Relaxed structures from a DFT study of Sn substituting for Al at the (211) twin boundary in θ-CuAl2

They can include metastable forms and reference structures, such as a clean host or a free molecule. Learned potentials proposed many of the starting structures, and made any amorphous part.

A slab (Al95Cu48Sn), relaxed in r2SCAN with the first 24 atoms held:
144
Lattice="6.8402 -4.8015 0 1.689 9.603 0 0 0 39.64" pbc="T T F"
Cu 1.571 2.317 17.955
Cu 2.416 7.118 17.955
Al 5.417 0.649 18.338
Al 6.262 5.45 18.338
Al 0.703 0.057 18.611
Al 1.547 4.858 18.611
Al 2.96 -1.743 18.666
Al 3.805 3.059 18.666
Al 6.166 -2.003 18.966
Al 7.01 2.799 18.966
Cu 3.075 0.682 19.226
Cu 3.92 5.484 19.226
Cu 1.445 2.041 20.403
Cu 2.289 6.843 20.403
Al 4.431 -0.789 20.708
Al 5.276 4.013 20.708
Al 5.963 -3.666 20.989
Al 6.808 1.135 20.989
Al 1.511 -0.405 21.178
Al 2.356 4.396 21.178
Al 3.778 1.839 21.382
Al 4.623 6.64 21.382
Cu 6.763 -1.296 21.505
Cu 7.607 3.505 21.505
Cu 6.27 -1.972 6.477
Cu 7.114 2.83 6.477
Al 3.357 1.128 6.883
Al 4.202 5.929 6.884
Al 6.201 0.478 6.979
Al 7.045 5.279 6.983
Al 1.705 3.536 7.051
Al 2.549 8.338 7.053
Al 4.049 -1.523 7.246
Al 4.894 3.278 7.245
Cu 0.909 1.221 7.472
Cu 1.754 6.023 7.47
Cu 2.388 -0.256 8.721
Cu 3.232 4.545 8.72
Al 6.264 -2.08 8.968
Al 7.108 2.721 8.967
Al 4.764 0.571 9.299
Al 5.607 5.372 9.301
Al 2.394 2.204 9.424
Al 3.238 7.005 9.424
Al 0.067 0.077 9.655
Al 0.911 4.878 9.653
Cu 3.914 -1.744 9.848
Cu 4.758 3.057 9.848
Cu 5.394 -3.216 11.071
Cu 6.239 1.585 11.07
Al 2.407 -0.235 11.27
Al 3.251 4.567 11.268
Al 0.889 2.428 11.59
Al 1.734 7.229 11.591
Al 5.385 -0.744 11.686
Al 6.229 4.057 11.686
Al 3.901 1.907 11.992
Al 4.746 6.708 11.992
Cu 0.051 0.097 12.217
Cu 0.896 4.899 12.217
Cu 2.395 3.428 13.382
Cu 3.24 8.23 13.383
Al 5.397 -3.159 13.615
Al 6.241 1.642 13.615
Al 3.894 -0.513 13.932
Al 4.738 4.288 13.932
Al 1.564 1.105 13.998
Al 2.409 5.906 13.999
Al 6.887 -1.025 14.344
Al 7.732 3.776 14.344
Cu 3.901 1.957 14.551
Cu 4.747 6.759 14.551
Cu 6.231 5.312 15.749
Cu 5.386 0.511 15.751
Al 2.401 3.475 15.913
Al 3.245 8.275 15.913
Al 6.878 -3.412 16.192
Al 7.724 1.39 16.192
Al 4.513 -1.814 16.405
Al 5.356 2.988 16.405
Al 3.059 0.782 16.673
Al 3.904 5.584 16.672
Cu 6.894 -0.93 16.895
Cu 7.737 3.871 16.896
Cu 5.307 0.252 22.734
Cu 6.154 5.055 22.741
Al 1.436 2.008 22.948
Al 2.28 6.812 22.948
Al 3.826 4.182 23.348
Al 5.288 -2.233 23.385
Al 2.982 -0.62 23.354
Al 6.133 2.567 23.384
Al 7.613 -0.132 23.691
Al 8.463 4.666 23.691
Cu 3.786 1.708 23.919
Cu 4.626 6.509 23.92
Cu 2.276 3.171 25.075
Cu 3.119 7.969 25.087
Al 5.281 0.167 25.286
Al 6.131 4.97 25.288
Al 6.781 -2.491 25.609
Al 7.618 2.314 25.604
Al 2.284 0.703 25.732
Al 3.126 5.504 25.737
Al 3.787 -1.956 26.019
Al 4.635 2.837 26.02
Cu 7.62 -0.166 26.243
Cu 8.471 4.635 26.259
Cu 5.285 -3.499 27.406
Cu 6.137 1.302 27.417
Al 2.286 3.103 27.633
Al 3.131 7.91 27.651
Al 6.121 -1.174 28.043
Al 3.775 0.46 27.951
Al 4.638 5.247 27.952
Al 6.972 3.628 28.06
Al 0.787 0.97 28.388
Al 1.65 5.768 28.361
Cu 3.783 -2.009 28.55
Cu 4.627 2.779 28.549
Cu 2.304 -0.542 29.788
Cu 3.144 4.242 29.777
Al 5.288 -3.52 29.981
Al 6.166 1.295 29.975
Al 0.784 3.391 30.218
Al 3.148 1.773 30.34
Al 3.999 6.566 30.3
Al 1.623 8.241 30.304
Al 4.678 -0.864 30.639
Al 5.511 3.913 30.636
Cu 0.76 0.929 30.936
Cu 1.639 5.729 30.91
Cu 6.122 -2.375 32.138
Cu 7.035 2.439 32.154
Al 2.478 -0.33 32.371
Al 3.319 4.402 32.374
Al 6.952 -0.06 32.581
Al 4.647 1.689 32.612
Al 5.419 6.531 32.65
Al 2.676 7.026 32.743
Al 1.724 2.307 32.783
Cu 5.591 4.086 33.102
Cu 4.683 -0.749 33.153
Sn 8.179 4.752 33.397

A slab (Al95Cu48Sn), relaxed in r2SCAN with the first 24 atoms held:
144
Lattice="6.8402 -4.8015 0 1.689 9.603 0 0 0 39.64" pbc="T T F"
Cu 1.571 2.317 17.955
Cu 2.416 7.118 17.955
Al 5.417 0.649 18.338
Al 6.262 5.45 18.338
Al 0.703 0.057 18.611
Al 1.547 4.858 18.611
Al 2.96 -1.743 18.666
Al 3.805 3.059 18.666
Al 6.166 -2.003 18.966
Al 7.01 2.799 18.966
Cu 3.075 0.682 19.226
Cu 3.92 5.484 19.226
Cu 1.445 2.041 20.403
Cu 2.289 6.843 20.403
Al 4.431 -0.789 20.708
Al 5.276 4.013 20.708
Al 5.963 -3.666 20.989
Al 6.808 1.135 20.989
Al 1.511 -0.405 21.178
Al 2.356 4.396 21.178
Al 3.778 1.839 21.382
Al 4.623 6.64 21.382
Cu 6.763 -1.296 21.505
Cu 7.607 3.505 21.505
Cu 6.272 -1.972 6.48
Cu 7.116 2.83 6.481
Al 3.357 1.127 6.882
Al 4.207 5.932 6.891
Al 6.203 0.478 6.982
Al 7.048 5.279 6.986
Al 1.705 3.536 7.058
Al 2.552 8.338 7.053
Al 4.052 -1.52 7.246
Al 4.895 3.275 7.252
Cu 0.911 1.221 7.473
Cu 1.757 6.023 7.475
Cu 2.389 -0.256 8.723
Cu 3.234 4.545 8.722
Al 6.266 -2.079 8.97
Al 7.111 2.722 8.971
Al 4.765 0.571 9.3
Al 5.609 5.372 9.305
Al 2.397 2.204 9.426
Al 3.24 7.006 9.427
Al 0.068 0.076 9.656
Al 0.913 4.878 9.657
Cu 3.916 -1.745 9.849
Cu 4.76 3.057 9.852
Cu 5.396 -3.216 11.073
Cu 6.24 1.584 11.073
Al 2.408 -0.236 11.27
Al 3.253 4.566 11.271
Al 0.892 2.428 11.592
Al 1.736 7.229 11.592
Al 5.388 -0.744 11.686
Al 6.231 4.056 11.69
Al 3.902 1.906 11.994
Al 4.747 6.707 11.993
Cu 0.053 0.097 12.22
Cu 0.898 4.899 12.219
Cu 2.396 3.428 13.384
Cu 3.241 8.229 13.383
Al 5.398 -3.159 13.618
Al 6.243 1.642 13.617
Al 3.896 -0.513 13.933
Al 4.738 4.288 13.934
Al 1.566 1.104 14.001
Al 2.409 5.906 14.001
Al 6.888 -1.025 14.345
Al 7.732 3.776 14.346
Cu 3.903 1.957 14.553
Cu 4.748 6.759 14.553
Cu 5.387 0.511 15.75
Cu 6.23 5.312 15.75
Al 2.4 3.473 15.913
Al 3.245 8.276 15.913
Al 6.879 -3.412 16.193
Al 7.723 1.39 16.194
Al 4.513 -1.813 16.407
Al 5.358 2.987 16.407
Al 3.06 0.782 16.673
Al 3.902 5.583 16.673
Cu 6.893 -0.93 16.896
Cu 7.739 3.872 16.896
Cu 5.306 0.253 22.735
Cu 6.151 5.053 22.739
Al 1.433 2.006 22.946
Al 2.28 6.812 22.948
Al 5.289 -2.234 23.382
Al 2.982 -0.621 23.352
Al 6.133 2.566 23.386
Al 3.828 4.184 23.352
Al 7.614 -0.134 23.686
Al 8.455 4.67 23.697
Cu 3.78 1.707 23.917
Cu 4.629 6.516 23.919
Cu 2.275 3.167 25.083
Cu 3.114 7.973 25.085
Al 5.276 0.168 25.283
Al 6.119 4.976 25.295
Al 6.771 -2.49 25.612
Al 7.623 2.31 25.613
Al 2.278 0.701 25.732
Al 3.123 5.504 25.714
Al 3.773 -1.961 26.036
Al 4.633 2.845 26.016
Cu 7.616 -0.165 26.231
Cu 8.459 4.638 26.254
Cu 5.279 -3.494 27.429
Cu 6.125 1.3 27.405
Al 2.277 3.108 27.631
Al 3.114 7.909 27.656
Al 3.775 0.441 27.934
Al 4.607 5.266 27.943
Al 6.092 -1.164 28.026
Al 6.956 3.631 28.044
Al 0.787 0.971 28.383
Al 1.625 5.76 28.378
Cu 4.63 2.793 28.545
Cu 3.759 -2.022 28.575
Cu 3.128 4.252 29.744
Cu 2.282 -0.548 29.797
Al 5.321 -3.483 29.99
Al 6.15 1.275 29.965
Al 0.763 3.437 30.185
Al 1.618 8.191 30.22
Al 3.171 1.754 30.26
Al 3.982 6.545 30.377
Al 5.484 3.956 30.641
Al 4.643 -0.873 30.663
Cu 0.797 0.945 30.964
Cu 1.64 5.718 30.96
Cu 6.932 2.444 32.111
Cu 6.208 -2.336 32.167
Al 2.442 -0.346 32.4
Al 1.936 2.548 32.532
Al 4.606 1.66 32.621
Al 7.704 4.748 32.552
Al 5.497 6.504 32.631
Al 7.022 -0.021 32.744
Al 2.505 7.161 32.815
Cu 4.697 -0.752 33.145
Cu 5.409 4.037 33.142
Sn 3.054 4.673 33.959
